Relaxed structures from a DFT study of a single Mo adatom on Mo(110) with Sb in a quarter of its top layer

They can include metastable forms and reference structures, such as a clean host or a free molecule. Learned potentials proposed many of the starting structures, and made any amorphous part.

A clean slab (Mo60Sb4), relaxed in r2SCAN+rVV10 with the first 32 atoms held:
64
Lattice="10.8887 0 0 -3.6296 10.266 0 0 0 22.2" pbc="T T F"
Mo 0 0 2
Mo 2.722 0 2
Mo 5.444 0 2
Mo 8.166 0 2
Mo -0.907 2.567 2
Mo 1.815 2.567 2
Mo 4.537 2.567 2
Mo 7.259 2.567 2
Mo -1.815 5.133 2
Mo 0.907 5.133 2
Mo 3.63 5.133 2
Mo 6.352 5.133 2
Mo -2.722 7.699 2
Mo 0 7.699 2
Mo 2.722 7.699 2
Mo 5.444 7.699 2
Mo 0.907 1.283 4.223
Mo 3.63 1.283 4.223
Mo 6.352 1.283 4.223
Mo 9.074 1.283 4.223
Mo 0 3.85 4.223
Mo 2.722 3.85 4.223
Mo 5.444 3.85 4.223
Mo 8.166 3.85 4.223
Mo -0.907 6.416 4.223
Mo 1.815 6.416 4.223
Mo 4.537 6.416 4.223
Mo 7.259 6.416 4.223
Mo -1.815 8.983 4.223
Mo 0.907 8.983 4.223
Mo 3.63 8.983 4.223
Mo 6.352 8.983 4.223
Mo 2.685 0.026 6.448
Mo 8.13 0.026 6.448
Mo -0.87 2.54 6.448
Mo 4.574 2.54 6.448
Mo 1.822 2.577 6.446
Mo 7.267 2.577 6.446
Mo 3.622 5.122 6.446
Mo 9.066 5.122 6.446
Mo 0.87 5.159 6.448
Mo 6.315 5.159 6.448
Mo -2.685 7.673 6.448
Mo 0.008 7.71 6.446
Mo 2.759 7.673 6.448
Mo 5.452 7.71 6.446
Mo 1.807 10.255 6.446
Mo 7.252 10.255 6.446
Mo 3.63 1.283 8.557
Mo 9.074 1.283 8.557
Mo 0 3.85 8.557
Mo 2.722 3.85 8.562
Mo 5.444 3.85 8.557
Mo 8.166 3.85 8.562
Mo 1.815 6.416 8.557
Mo 7.259 6.416 8.557
Mo -1.815 8.983 8.557
Mo 0.907 8.983 8.562
Mo 3.63 8.983 8.557
Mo 6.352 8.983 8.562
Sb 0.907 1.283 9.119
Sb 6.352 1.283 9.119
Sb -0.907 6.416 9.119
Sb 4.537 6.416 9.119

A clean slab (Mo60Sb4), relaxed in PBEsol with the first 32 atoms held:
64
Lattice="10.8412 0 0 -3.6138 10.2212 0 0 0 22.1032" pbc="T T F"
Mo 0 0 1.991
Mo 2.71 0 1.991
Mo 5.421 0 1.991
Mo 8.131 0 1.991
Mo -0.903 2.555 1.991
Mo 1.807 2.555 1.991
Mo 4.517 2.555 1.991
Mo 7.228 2.555 1.991
Mo -1.807 5.111 1.991
Mo 0.903 5.111 1.991
Mo 3.614 5.111 1.991
Mo 6.324 5.111 1.991
Mo -2.71 7.666 1.991
Mo 0 7.666 1.991
Mo 2.71 7.666 1.991
Mo 5.421 7.666 1.991
Mo 0.903 1.278 4.204
Mo 3.614 1.278 4.204
Mo 6.324 1.278 4.204
Mo 9.034 1.278 4.204
Mo 0 3.833 4.204
Mo 2.71 3.833 4.204
Mo 5.421 3.833 4.204
Mo 8.131 3.833 4.204
Mo -0.903 6.388 4.204
Mo 1.807 6.388 4.204
Mo 4.517 6.388 4.204
Mo 7.228 6.388 4.204
Mo -1.807 8.944 4.204
Mo 0.903 8.944 4.204
Mo 3.614 8.944 4.204
Mo 6.324 8.944 4.204
Mo 2.676 0.024 6.411
Mo 8.097 0.024 6.411
Mo -0.87 2.531 6.411
Mo 4.551 2.531 6.411
Mo 1.812 2.562 6.417
Mo 7.233 2.562 6.417
Mo 0.869 5.135 6.411
Mo 3.609 5.103 6.417
Mo 6.29 5.135 6.411
Mo 9.029 5.103 6.417
Mo -2.676 7.642 6.411
Mo 2.744 7.642 6.411
Mo 0.005 7.673 6.417
Mo 5.426 7.673 6.417
Mo 1.802 10.214 6.417
Mo 7.222 10.214 6.417
Mo 3.614 1.278 8.512
Mo 9.034 1.278 8.512
Mo 0 3.833 8.512
Mo 2.71 3.833 8.515
Mo 5.421 3.833 8.512
Mo 8.131 3.833 8.515
Mo 1.807 6.388 8.512
Mo 7.228 6.388 8.512
Mo -1.807 8.944 8.512
Mo 0.903 8.944 8.515
Mo 3.614 8.944 8.512
Mo 6.324 8.944 8.515
Sb 0.903 1.278 9.099
Sb 6.324 1.278 9.099
Sb -0.903 6.388 9.099
Sb 4.517 6.388 9.099

A clean slab (Mo60Sb4), relaxed in RPBE with the first 32 atoms held:
64
Lattice="10.9981 0 0 -3.666 10.3691 0 0 0 22.4231" pbc="T T F"
Mo 0 0 2.02
Mo 2.749 0 2.02
Mo 5.499 0 2.02
Mo 8.249 0 2.02
Mo -0.916 2.592 2.02
Mo 1.833 2.592 2.02
Mo 4.583 2.592 2.02
Mo 7.332 2.592 2.02
Mo -1.833 5.185 2.02
Mo 0.916 5.185 2.02
Mo 3.666 5.185 2.02
Mo 6.416 5.185 2.02
Mo -2.749 7.777 2.02
Mo 0 7.777 2.02
Mo 2.75 7.777 2.02
Mo 5.499 7.777 2.02
Mo 0.916 1.296 4.265
Mo 3.666 1.296 4.265
Mo 6.416 1.296 4.265
Mo 9.165 1.296 4.265
Mo 0 3.888 4.265
Mo 2.749 3.888 4.265
Mo 5.499 3.888 4.265
Mo 8.249 3.888 4.265
Mo -0.916 6.481 4.265
Mo 1.833 6.481 4.265
Mo 4.582 6.481 4.265
Mo 7.332 6.481 4.265
Mo -1.833 9.073 4.265
Mo 0.916 9.073 4.265
Mo 3.666 9.073 4.265
Mo 6.416 9.073 4.265
Mo 2.712 0.026 6.508
Mo 8.211 0.026 6.508
Mo -0.879 2.566 6.508
Mo 1.839 2.601 6.512
Mo 4.62 2.566 6.508
Mo 7.338 2.601 6.512
Mo 0.879 5.211 6.508
Mo 3.66 5.176 6.512
Mo 6.378 5.211 6.508
Mo 9.159 5.176 6.512
Mo -2.712 7.75 6.508
Mo 0.006 7.786 6.512
Mo 2.787 7.75 6.508
Mo 5.505 7.786 6.512
Mo 1.827 10.36 6.512
Mo 7.326 10.36 6.512
Mo 3.666 1.296 8.632
Mo 9.165 1.296 8.632
Mo 0 3.888 8.632
Mo 2.749 3.888 8.63
Mo 5.499 3.888 8.632
Mo 8.249 3.888 8.63
Mo 1.833 6.481 8.632
Mo 7.332 6.481 8.632
Mo -1.833 9.073 8.632
Mo 0.916 9.073 8.63
Mo 3.666 9.073 8.632
Mo 6.416 9.073 8.63
Sb 0.916 1.296 9.288
Sb 6.416 1.296 9.288
Sb -0.916 6.481 9.288
Sb 4.582 6.481 9.288
